Relaxed structures from a DFT study of an O vacancy near the interface of amorphous Al2O3 on amorphous InGa3Zn2O8

They can include metastable forms and reference structures, such as a clean host or a free molecule. Learned potentials proposed many of the starting structures, and made any amorphous part.

A periodic cell (Al52Ga30In10O157Zn20, charge -2), relaxed in r2SCAN:
269
Lattice="11 0 0 0 11 0 0 0 25.3497" pbc="T T T"
Ga 8.357 3.932 0.228
O 7.87 9.378 0.191
O 0.28 9.894 0.263
In 2.491 3.895 0.464
Zn 7.601 0.342 0.742
Zn 3.592 0.653 0.692
O 5.567 7.188 0.66
Ga 9.577 9.08 0.93
Ga 5.524 5.236 0.969
Ga 3.435 7.352 1.004
O 3.668 5.472 1.139
O 8.943 5.488 1.131
O 5.769 3.193 1.2
O 1.51 7.723 1.183
In 10.993 6.178 1.288
O 8.972 2.83 1.582
O 2.988 2.265 1.674
Zn 10.914 2.83 1.726
O 3.29 10.056 1.704
O 0.343 0.949 1.765
Zn 1.424 9.712 1.912
O 8.977 10.548 2.113
O 6.264 0.341 2.169
O 0.818 4.421 2.309
O 9.861 7.794 2.325
Ga 6.036 2.089 2.616
O 5.994 5.523 2.792
Zn 8.287 6.409 2.763
O 3.926 7.801 2.79
O 7.226 8.013 3.045
Ga 10.268 0.341 3.198
Zn 8.734 3.657 3.289
Ga 5.613 7.289 3.389
Ga 3.833 9.818 3.446
Ga 2.833 1.988 3.463
In 7.272 10.019 3.501
O 0.383 9.809 3.609
O 0.938 6.68 3.818
O 7.301 2.448 3.903
O 4.652 2.517 3.868
Zn 4.781 4.559 3.913
Ga 10.709 8.047 3.975
O 2.848 0.305 4.099
Ga 1.278 4.771 4.085
O 10.023 1.902 4.232
O 8.732 5.252 4.28
Zn 2.774 7.112 4.341
O 5.397 9.739 4.41
O 1.768 2.917 4.586
O 3.107 5.198 4.654
O 8.74 10.695 4.875
O 2.929 8.891 5.053
Ga 8.327 1.532 5.188
O 5.152 7.216 5.198
Zn 1.602 10.364 5.174
Ga 5.49 2.433 5.582
O 5.93 4.239 5.597
O 10.045 7.967 5.65
O 0.536 4.67 5.832
Zn 10.748 2.845 5.892
O 6.662 1.094 6.043
Ga 4.577 8.849 6.019
In 7.858 4.993 6.21
Zn 4.856 5.804 6.413
O 8.769 2.865 6.475
In 2.449 3.81 6.569
Zn 10.788 6.309 6.618
In 9.22 9.615 6.71
O 0.548 10.253 6.717
O 4.072 2.396 6.769
O 4.534 10.448 7.048
O 7.166 9.19 7.227
Ga 6.323 10.807 7.363
O 0.996 2.375 7.453
O 9.239 5.712 7.512
O 1.397 7.003 7.506
O 6.37 5.985 7.645
O 3.692 5.044 7.741
O 4.259 8.055 7.811
Ga 0.913 8.7 7.799
Zn 1.463 0.443 8.019
O 8.991 0.296 8.099
Ga 4.5 1.948 8.497
In 8.097 2.23 8.471
O 10.17 8.821 8.498
O 6.19 1.167 8.68
Zn 2.998 6.684 8.659
In 6.25 7.821 8.755
Ga 3.889 9.799 8.776
O 2.057 9.572 8.892
Ga 5.507 4.81 8.976
O 3.254 0.75 9.059
Ga 0.416 2.745 9.207
O 7.185 3.994 9.165
Zn 8.845 5.143 9.292
O 9.696 3.232 9.523
O 4.546 3.299 9.736
O 5.545 9.677 9.68
O 0.373 0.895 9.777
O 1.701 3.926 9.821
Ga 9.695 10.95 9.814
O 4.9 6.307 9.927
Ga 9.565 7.888 9.943
O 7.846 7.247 9.984
O 10.226 6.247 10.361
Zn 6.357 0.262 10.543
O 8.269 0.993 10.593
O 2.347 6.983 10.719
Zn 2.292 0.62 10.752
Ga 3.093 3.193 10.917
O 9.807 9.467 11.014
In 0.912 5.416 11.16
O 3.105 9.925 11.347
In 9.17 2.616 11.632
Zn 7.703 6.301 11.715
Ga 4.237 6.448 11.664
Ga 2.196 8.456 11.904
O 5.311 1.038 12.034
O 10.992 3.59 11.957
O 3.418 4.707 12.035
O 8.221 4.499 12.152
O 5.94 6.898 12.382
Ga 1.199 1.486 12.761
Ga 9.809 9.109 12.844
O 10.352 1.121 12.88
Zn 4.161 10.62 12.852
O 3.467 7.606 13.039
O 8.378 7.911 12.982
O 0.623 8.368 12.997
Ga 6.156 1.947 13.343
O 0.713 5.637 13.307
O 2.191 0.079 13.541
Ga 6.601 8.229 13.483
O 8.014 2.149 13.612
O 5.979 3.74 13.673
Al 0.096 4.043 13.666
Zn 4.099 4.212 13.726
O 6.124 10.022 13.737
Al 7.842 4.107 13.823
O 1.301 2.804 14.045
Al 0.741 7.076 14.252
O 9.678 10.038 14.438
Ga 9.46 0.981 14.565
O 9.575 4.048 14.584
O 7.509 5.615 14.795
Al 3.741 7.53 14.853
O 4.203 5.736 15.032
O 5.472 1.409 15.075
O 5.784 7.625 15.113
O 3.425 9.337 15.147
Al 2.06 10.507 15.172
O 2.092 6.837 15.315
O 10.349 7.3 15.285
Al 6.387 10.882 15.281
O 3.291 3.463 15.496
Al 5.886 5.801 15.62
Al 8.797 6.508 15.706
O 8.005 0.39 15.842
Al 1.481 2.533 15.823
O 10.555 1.914 15.917
Al 2.551 5.152 15.879
Al 9.982 9.007 15.918
O 0.707 9.682 16.032
O 2.316 0.988 16.072
Al 4.792 2.732 16.149
O 0.865 4.29 16.086
O 8.31 8.227 16.107
Al 9.886 3.599 16.377
O 5.844 4.143 16.48
O 5.777 9.824 16.529
Al 6.639 8.231 16.738
Al 4.118 9.376 16.802
O 8.153 2.885 16.927
O 9.043 5.205 16.919
O 4.109 7.663 17.043
O 6.733 6.388 17.178
Al 7.377 4.433 17.349
Al 8.026 1.215 17.429
O 2.694 5.321 17.627
O 4.387 1.97 17.653
O 2.938 10.226 17.661
O 1.62 2.562 17.813
Al 1.188 9.642 17.776
Al 2.754 1.059 17.928
O 10.271 9.129 18.11
O 10.375 3.484 18.213
Al 1.247 4.36 18.249
Al 2.936 6.99 18.164
O 1.48 7.977 18.233
O 6.614 0.629 18.321
O 9.429 0.822 18.445
Al 10.994 1.823 18.534
O 6.928 8.553 18.469
O 0.956 0.222 18.594
O 0.192 5.76 18.555
Al 7.326 6.844 18.931
Al 9.547 5.074 18.955
Al 10.829 7.454 18.954
O 7.594 4.79 19.074
O 9.07 6.883 19.097
Al 5.224 1.572 19.201
Al 9.542 10.271 19.336
Al 6.458 10.073 19.396
O 4.79 9.366 19.624
O 3.482 0.959 19.667
O 3.53 6.822 19.796
O 1.924 4.277 20.046
O 6.055 2.915 20.123
O 6.03 6.446 20.08
O 8.05 10.113 20.22
O 0.527 1.908 20.259
Al 1.057 0.166 20.483
Al 6.218 4.704 20.521
O 5.791 0.469 20.611
Al 4.98 7.843 20.633
O 2.178 9.758 20.581
O 9.871 4.714 20.675
O 0.278 7.501 20.672
Al 3.858 10.485 20.672
Al 3.005 5.494 20.809
O 10.515 10.334 20.776
Al 1.369 3.059 21.229
O 4.433 4.588 21.359
Al 6.65 1.817 21.486
Al 0.129 5.836 21.546
Al 1.813 8.165 21.536
O 6.341 8.616 21.556
O 1.889 6.261 21.937
O 3.675 8.243 21.882
Al 7.697 9.591 21.884
O 8.329 2.356 21.966
O 7.262 4.888 22.021
Al 8.951 4.229 22.145
O 2.748 2.463 22.238
O 1.09 0.407 22.276
O 0.489 3.998 22.404
O 3.993 10.954 22.473
Al 10.704 10.186 22.601
Al 4.193 3.404 22.663
O 9.175 9.061 22.714
O 7.176 0.121 22.829
O 5.689 2.473 22.834
O 9.842 6.049 22.757
Al 2.558 0.842 23.049
O 0.896 8.833 23.032
O 5.065 6.393 23.341
Al 6.636 5.773 23.439
Al 8.521 1.38 23.467
Al 4.279 7.911 23.482
Al 5.449 10.819 23.524
Al 9.31 7.481 23.56
O 10.015 0.481 23.868
O 9.311 3.768 23.932
O 7.633 7.122 24.029
Al 0.08 3.962 24.087
O 5.458 9.15 24.116
O 4.079 3.497 24.42
O 2.95 8.015 24.625
O 2.15 0.559 24.7
Al 5.739 2.606 24.773
O 6.677 4.589 24.817
Al 1.121 8.386 24.786
O 5.141 0.88 24.887
O 7.561 1.916 24.86
O 0.952 5.169 25.004
O 10.336 7.702 24.985
O 0.542 2.586 25.088
Al 6.645 8.214 25.067
Al 0.442 0.746 25.25

A periodic cell (Al52Ga30In10O157Zn20, charge -2), relaxed in r2SCAN:
269
Lattice="11 0 0 0 11 0 0 0 25.3497" pbc="T T T"
Ga 8.367 3.939 0.22
O 7.87 9.378 0.202
O 0.284 9.899 0.267
In 2.497 3.906 0.456
Zn 7.604 0.34 0.743
Zn 3.59 0.679 0.706
O 5.575 7.193 0.675
Ga 9.582 9.089 0.933
Ga 5.531 5.242 0.965
Ga 3.442 7.358 1.008
O 3.674 5.479 1.145
O 8.945 5.497 1.137
O 5.767 3.203 1.196
O 1.516 7.731 1.192
In 10.997 6.186 1.295
O 8.998 2.847 1.571
O 2.983 2.291 1.687
Zn 10.939 2.836 1.738
O 3.297 10.084 1.72
O 0.353 0.954 1.766
Zn 1.433 9.733 1.914
O 8.989 10.559 2.115
O 6.277 0.364 2.18
O 0.811 4.441 2.333
O 9.875 7.812 2.337
Ga 6.06 2.114 2.616
O 6.011 5.539 2.787
Zn 8.296 6.451 2.758
O 3.934 7.825 2.787
O 7.23 8.045 3.041
Ga 10.281 0.35 3.205
Zn 8.75 3.73 3.247
Ga 5.62 7.307 3.371
Ga 2.85 2.02 3.479
Ga 3.843 9.849 3.458
In 7.284 10.046 3.512
O 0.409 9.834 3.623
O 0.959 6.706 3.839
O 4.675 2.547 3.866
O 7.345 2.505 3.866
Zn 4.794 4.585 3.906
Ga 10.736 8.075 3.978
O 2.866 0.339 4.116
Ga 1.297 4.798 4.102
O 10.072 1.921 4.231
O 8.756 5.3 4.271
Zn 2.796 7.142 4.348
O 5.409 9.78 4.422
O 1.79 2.946 4.609
O 3.128 5.227 4.644
O 8.768 10.733 4.861
Ga 8.364 1.587 5.147
O 2.945 8.925 5.059
O 5.162 7.252 5.183
Zn 1.625 10.409 5.205
Ga 5.5 2.477 5.581
O 5.958 4.273 5.593
O 10.085 8.017 5.657
Zn 10.802 2.851 5.908
O 0.561 4.7 5.85
O 6.685 1.131 5.967
Ga 4.594 8.884 6.022
In 7.886 5.039 6.202
O 8.804 2.91 6.442
Zn 4.866 5.838 6.394
In 2.462 3.842 6.604
Zn 10.841 6.358 6.624
In 9.273 9.661 6.703
O 4.09 2.424 6.769
O 0.607 10.315 6.765
O 4.573 10.494 7.055
O 7.204 9.236 7.216
Ga 6.371 10.858 7.286
O 1.047 2.411 7.491
O 9.261 5.8 7.483
O 1.429 7.064 7.532
O 6.394 6.047 7.609
O 3.697 5.106 7.718
O 4.298 8.112 7.81
Ga 0.965 8.762 7.837
O 9.011 0.333 8.047
Zn 1.509 0.474 8.166
In 8.161 2.281 8.432
Ga 4.548 1.985 8.491
O 10.211 8.902 8.523
O 6.246 1.211 8.607
Zn 3.04 6.739 8.678
In 6.286 7.869 8.742
Ga 3.943 9.854 8.79
Ga 5.576 4.878 8.948
O 2.118 9.61 8.941
O 3.355 0.778 9.148
O 7.253 4.057 9.101
Ga 0.465 2.794 9.26
Zn 8.931 5.189 9.259
O 9.735 3.303 9.474
O 4.634 3.379 9.676
O 5.578 9.693 9.748
O 0.356 0.957 9.784
O 1.751 4.001 9.825
Ga 9.742 10.979 9.767
O 4.921 6.362 9.898
Ga 9.601 7.922 9.941
O 7.886 7.265 9.953
O 10.292 6.292 10.345
Zn 6.488 0.313 10.428
O 8.318 1.06 10.498
O 2.398 7.109 10.779
Ga 3.192 3.3 10.882
Zn 2.667 0.826 11.005
O 9.777 9.506 11.005
In 0.978 5.482 11.198
O 3.24 9.981 11.467
In 9.15 2.677 11.581
Ga 4.215 6.545 11.638
Zn 7.692 6.288 11.654
O 10.957 3.652 11.895
O 5.46 0.996 11.958
O 3.43 4.81 12.003
O 8.151 4.49 12.135
Ga 2.2 8.589 12.052
O 5.945 6.935 12.338
Zn 4.755 10.239 12.53
Ga 1.037 1.25 12.757
O 10.169 1.171 12.823
Ga 9.829 9.074 12.809
O 0.55 8.185 12.921
O 8.432 7.827 12.966
O 3.494 7.662 13.092
Ga 6.119 1.958 13.332
O 0.838 5.516 13.356
Ga 6.693 8.102 13.547
O 1.519 10.649 13.517
Al 0.101 3.953 13.625
O 7.95 2.175 13.656
O 5.921 3.743 13.666
Zn 4.052 4.233 13.693
O 6.249 9.934 13.737
Al 7.816 4.087 13.816
O 1.239 2.648 13.991
Al 0.718 6.98 14.245
O 9.624 10.013 14.381
Ga 9.386 0.977 14.539
O 9.568 4.046 14.552
O 7.472 5.589 14.793
Al 3.705 7.52 14.902
O 5.441 1.366 15.041
O 4.168 5.716 15.046
O 5.779 7.585 15.127
O 10.309 7.241 15.243
O 3.357 9.324 15.169
Al 1.923 10.406 15.157
O 2.054 6.818 15.341
Al 6.37 10.858 15.283
O 3.252 3.422 15.45
Al 5.851 5.757 15.638
Al 8.775 6.453 15.706
O 7.984 0.349 15.844
Al 1.439 2.459 15.774
Al 9.935 8.96 15.808
O 10.503 1.875 15.892
Al 2.507 5.108 15.859
O 2.275 0.909 16.005
O 0.835 4.227 16.045
Al 4.753 2.694 16.116
O 8.289 8.188 16.098
O 0.604 9.612 16.107
Al 9.877 3.57 16.353
O 5.817 4.098 16.483
O 5.738 9.794 16.513
Al 6.607 8.2 16.744
Al 4.067 9.373 16.8
O 8.136 2.847 16.923
O 9.021 5.162 16.916
O 4.086 7.648 17.026
O 6.711 6.351 17.188
Al 8.018 1.18 17.431
Al 7.357 4.383 17.355
O 4.356 1.914 17.619
O 2.667 5.277 17.607
O 2.886 10.186 17.692
O 1.596 2.51 17.781
Al 1.123 9.588 17.837
Al 2.717 1.01 17.908
Al 2.92 6.948 18.149
O 10.364 3.451 18.207
O 6.595 0.599 18.315
Al 1.234 4.315 18.253
O 1.469 7.923 18.258
O 10.282 9.086 18.275
O 9.406 0.793 18.468
Al 10.974 1.791 18.544
O 6.914 8.53 18.466
O 0.929 0.201 18.618
O 0.178 5.718 18.577
Al 7.315 6.817 18.93
Al 9.534 5.03 18.966
Al 10.809 7.419 18.991
O 7.578 4.742 19.079
O 9.052 6.829 19.108
Al 5.194 1.544 19.186
Al 6.444 10.055 19.395
Al 9.525 10.257 19.393
O 4.781 9.343 19.633
O 3.464 0.934 19.659
O 3.539 6.787 19.776
O 1.937 4.241 20.037
O 6.025 2.89 20.117
O 6.028 6.423 20.084
O 8.02 10.084 20.244
O 0.519 1.902 20.268
Al 1.039 0.159 20.506
Al 6.208 4.68 20.517
O 5.771 0.449 20.608
Al 4.97 7.818 20.632
O 2.153 9.742 20.596
O 9.861 4.68 20.692
O 0.251 7.473 20.708
Al 3.839 10.464 20.672
Al 3.002 5.474 20.799
O 10.483 10.366 20.834
Al 1.377 3.042 21.234
O 4.432 4.58 21.364
Al 6.629 1.795 21.478
Al 1.794 8.145 21.548
Al 0.123 5.806 21.566
O 6.323 8.577 21.586
O 1.891 6.239 21.93
O 3.661 8.217 21.878
Al 7.676 9.562 21.906
O 8.309 2.337 21.964
O 7.249 4.873 22.023
Al 8.926 4.197 22.145
O 2.757 2.448 22.242
O 1.091 0.404 22.3
O 0.514 3.995 22.41
O 3.987 10.933 22.479
Al 10.694 10.185 22.632
Al 4.193 3.397 22.664
O 9.164 9.051 22.737
O 7.163 0.106 22.838
O 5.684 2.458 22.835
O 9.844 6.027 22.783
O 0.888 8.825 23.046
Al 2.563 0.833 23.06
Al 6.634 5.773 23.435
O 5.059 6.384 23.367
Al 8.508 1.37 23.469
Al 4.279 7.908 23.478
Al 5.44 10.814 23.534
Al 9.314 7.469 23.571
O 10.006 0.482 23.887
O 9.313 3.741 23.925
O 7.633 7.117 24.036
Al 0.08 3.965 24.086
O 5.455 9.146 24.127
O 4.083 3.499 24.421
O 2.953 8.019 24.63
O 2.154 0.563 24.713
Al 5.741 2.603 24.773
O 6.688 4.59 24.816
Al 1.125 8.388 24.796
O 5.135 0.88 24.894
O 7.555 1.911 24.865
O 0.948 5.173 25.012
O 10.337 7.702 25
O 0.554 2.595 25.092
Al 6.647 8.213 25.072
Al 0.444 0.755 25.254

A periodic cell (Al52Ga30In10O157Zn20, charge -1, net moment 1 μB), relaxed in r2SCAN:
269
Lattice="11 0 0 0 11 0 0 0 25.3497" pbc="T T T"
Ga 8.357 3.931 0.239
O 7.867 9.374 0.206
O 0.273 9.896 0.279
In 2.497 3.897 0.463
Zn 7.589 0.331 0.742
Zn 3.585 0.655 0.689
O 5.577 7.196 0.69
Ga 9.576 9.077 0.938
Ga 5.526 5.239 0.97
Ga 3.436 7.353 1.006
O 3.67 5.474 1.148
O 5.775 3.189 1.21
O 8.944 5.484 1.152
O 1.509 7.724 1.188
In 10.991 6.18 1.281
O 8.967 2.831 1.601
O 2.983 2.268 1.679
Zn 10.912 2.839 1.725
O 3.287 10.069 1.719
O 0.341 0.958 1.771
Zn 1.425 9.705 1.916
O 8.974 10.542 2.133
O 6.268 0.337 2.183
O 0.805 4.43 2.323
O 9.866 7.792 2.336
Ga 6.04 2.084 2.62
O 5.995 5.52 2.799
Zn 8.293 6.406 2.782
O 3.922 7.807 2.794
O 7.236 8.004 3.084
Ga 10.274 0.344 3.193
Zn 8.715 3.662 3.295
Ga 5.61 7.288 3.379
Ga 2.833 1.988 3.466
Ga 3.832 9.824 3.456
In 7.274 10.014 3.511
O 0.384 9.814 3.617
O 0.947 6.686 3.845
O 7.296 2.438 3.924
O 4.654 2.518 3.871
Zn 4.783 4.556 3.913
Ga 10.716 8.051 3.98
O 2.851 0.312 4.117
Ga 1.278 4.777 4.093
O 10.024 1.881 4.254
O 8.725 5.242 4.303
Zn 2.786 7.112 4.351
O 5.397 9.745 4.418
O 1.767 2.916 4.59
O 3.112 5.19 4.665
O 8.723 10.683 4.904
O 2.925 8.897 5.061
Ga 8.331 1.522 5.202
O 5.134 7.219 5.191
Zn 1.6 10.37 5.181
Ga 5.504 2.43 5.575
O 5.934 4.238 5.606
O 10.047 7.968 5.653
O 0.54 4.663 5.842
Zn 10.754 2.84 5.896
Ga 4.574 8.851 6.02
O 6.667 1.097 6.068
In 7.851 4.98 6.232
Zn 4.846 5.81 6.407
O 8.781 2.848 6.493
In 2.455 3.804 6.563
Zn 10.788 6.307 6.618
In 9.225 9.608 6.724
O 0.543 10.255 6.721
O 4.082 2.397 6.762
O 4.539 10.444 7.053
O 7.174 9.19 7.238
Ga 6.324 10.8 7.377
O 1.005 2.372 7.463
O 9.242 5.703 7.513
O 1.409 6.999 7.487
O 6.361 5.997 7.636
O 3.689 5.041 7.737
O 4.258 8.054 7.817
Ga 0.919 8.692 7.786
Zn 1.453 0.431 8.044
O 9.002 0.285 8.122
Ga 4.508 1.943 8.485
In 8.108 2.22 8.49
O 10.177 8.781 8.477
O 6.196 1.167 8.686
Zn 2.991 6.679 8.667
In 6.246 7.82 8.756
Ga 3.889 9.795 8.782
O 2.055 9.569 8.882
O 3.265 0.744 9.049
Ga 5.502 4.813 8.96
O 7.183 3.996 9.107
Ga 0.419 2.747 9.212
Zn 8.846 5.145 9.298
O 9.704 3.241 9.541
O 4.547 3.301 9.716
O 5.56 9.685 9.67
O 0.376 0.904 9.793
O 1.687 3.936 9.834
Ga 9.695 10.978 9.846
O 4.897 6.3 9.923
Ga 9.562 7.886 9.934
O 7.845 7.24 9.971
O 10.221 6.249 10.365
Zn 6.355 0.273 10.548
O 8.269 1.026 10.596
O 2.34 6.971 10.717
Zn 2.37 0.655 10.769
Ga 3.095 3.204 10.899
O 9.789 9.473 10.998
In 0.888 5.404 11.195
O 3.128 9.919 11.321
In 9.199 2.637 11.662
Zn 7.697 6.308 11.713
Ga 4.229 6.445 11.662
Ga 2.198 8.461 11.889
O 5.306 1.03 12.031
O 0.002 3.6 12.038
O 3.432 4.695 12.028
O 8.191 4.499 12.124
O 5.933 6.906 12.37
O 10.337 1.073 12.847
Ga 1.173 1.435 12.752
Ga 9.806 9.117 12.834
Zn 4.178 10.581 12.859
O 3.465 7.614 13.029
O 8.371 7.922 12.96
O 0.614 8.371 12.966
Ga 6.156 1.939 13.34
O 0.752 5.649 13.31
O 2.171 0.021 13.511
Ga 6.598 8.225 13.484
O 8.015 2.139 13.592
O 5.978 3.732 13.665
Zn 4.1 4.201 13.726
O 6.113 10.018 13.733
Al 0.173 4.056 13.792
Al 7.837 4.115 13.806
O 1.359 2.734 14.004
Al 0.747 7.096 14.241
O 9.669 10.036 14.431
Ga 9.448 0.976 14.552
O 9.549 4.043 14.563
O 7.498 5.626 14.778
Al 3.741 7.535 14.85
O 4.193 5.737 15.016
O 5.468 1.406 15.068
O 5.778 7.627 15.109
O 3.439 9.342 15.143
Al 2.062 10.496 15.163
O 2.091 6.865 15.314
O 10.343 7.306 15.262
Al 6.378 10.878 15.282
O 3.293 3.465 15.492
Al 5.878 5.803 15.615
Al 8.795 6.508 15.69
O 7.997 0.391 15.834
Al 1.507 2.529 15.788
O 0.835 4.297 15.835
Al 2.525 5.159 15.843
O 10.55 1.915 15.886
Al 9.979 9.007 15.912
O 0.706 9.677 16.021
O 2.323 0.979 16.058
Al 4.793 2.733 16.144
O 8.308 8.225 16.099
Al 9.862 3.594 16.35
O 5.843 4.146 16.471
O 5.776 9.819 16.532
Al 6.642 8.229 16.738
Al 4.118 9.367 16.806
O 8.15 2.889 16.925
O 9.043 5.208 16.906
O 4.098 7.652 17.038
O 6.73 6.387 17.174
Al 7.374 4.44 17.344
Al 8.02 1.217 17.423
O 4.386 1.972 17.648
O 2.633 5.308 17.596
O 2.937 10.224 17.657
O 1.619 2.598 17.762
Al 1.186 9.644 17.767
Al 2.753 1.06 17.913
Al 2.917 6.975 18.149
O 10.271 9.139 18.106
O 10.396 3.499 18.18
O 1.472 7.978 18.229
O 6.612 0.633 18.32
O 9.43 0.83 18.433
Al 1.267 4.351 18.352
Al 10.992 1.828 18.504
O 6.928 8.552 18.469
O 0.966 0.241 18.571
O 0.202 5.755 18.581
Al 9.545 5.077 18.948
Al 7.326 6.843 18.929
Al 10.828 7.46 18.956
O 7.597 4.793 19.07
O 9.074 6.884 19.085
Al 5.221 1.579 19.198
Al 9.537 10.28 19.33
Al 6.456 10.075 19.392
O 4.785 9.37 19.617
O 3.473 0.969 19.66
O 3.526 6.803 19.778
O 6.053 2.919 20.129
O 1.951 4.263 20.078
O 6.031 6.446 20.08
O 0.539 1.926 20.23
O 8.047 10.121 20.218
Al 1.063 0.18 20.467
Al 6.222 4.707 20.528
O 5.779 0.471 20.61
Al 4.977 7.846 20.62
O 2.181 9.769 20.583
O 9.87 4.715 20.671
O 0.27 7.515 20.675
Al 3.862 10.499 20.665
Al 3.016 5.505 20.835
O 10.519 10.349 20.764
Al 1.369 3.043 21.254
O 4.442 4.598 21.382
Al 6.649 1.817 21.489
Al 0.118 5.847 21.543
Al 1.807 8.175 21.535
O 6.334 8.62 21.553
O 1.875 6.265 21.939
O 3.671 8.22 21.875
Al 7.693 9.592 21.881
O 8.33 2.357 21.973
O 7.265 4.89 22.028
Al 8.955 4.227 22.149
O 1.084 0.434 22.262
O 2.755 2.464 22.256
O 0.474 3.987 22.409
O 3.99 10.947 22.475
Al 10.704 10.199 22.59
Al 4.2 3.404 22.675
O 9.176 9.068 22.709
O 7.174 0.122 22.83
O 5.693 2.468 22.844
O 9.84 6.052 22.759
Al 2.556 0.836 23.049
O 0.898 8.853 23.035
Al 6.641 5.773 23.446
O 5.067 6.393 23.379
Al 8.519 1.377 23.471
Al 4.278 7.912 23.48
Al 5.447 10.818 23.526
Al 9.31 7.488 23.558
O 10.017 0.483 23.871
O 9.307 3.774 23.946
O 7.636 7.125 24.035
Al 0.077 3.961 24.093
O 5.457 9.149 24.12
O 4.087 3.496 24.434
O 2.95 8.021 24.63
O 2.142 0.551 24.7
Al 5.743 2.599 24.782
O 6.682 4.594 24.832
Al 1.121 8.395 24.787
O 5.143 0.873 24.896
O 7.564 1.91 24.871
O 0.955 5.166 25.01
O 10.336 7.705 24.988
O 0.543 2.588 25.098
Al 6.642 8.212 25.07
Al 0.437 0.747 25.253
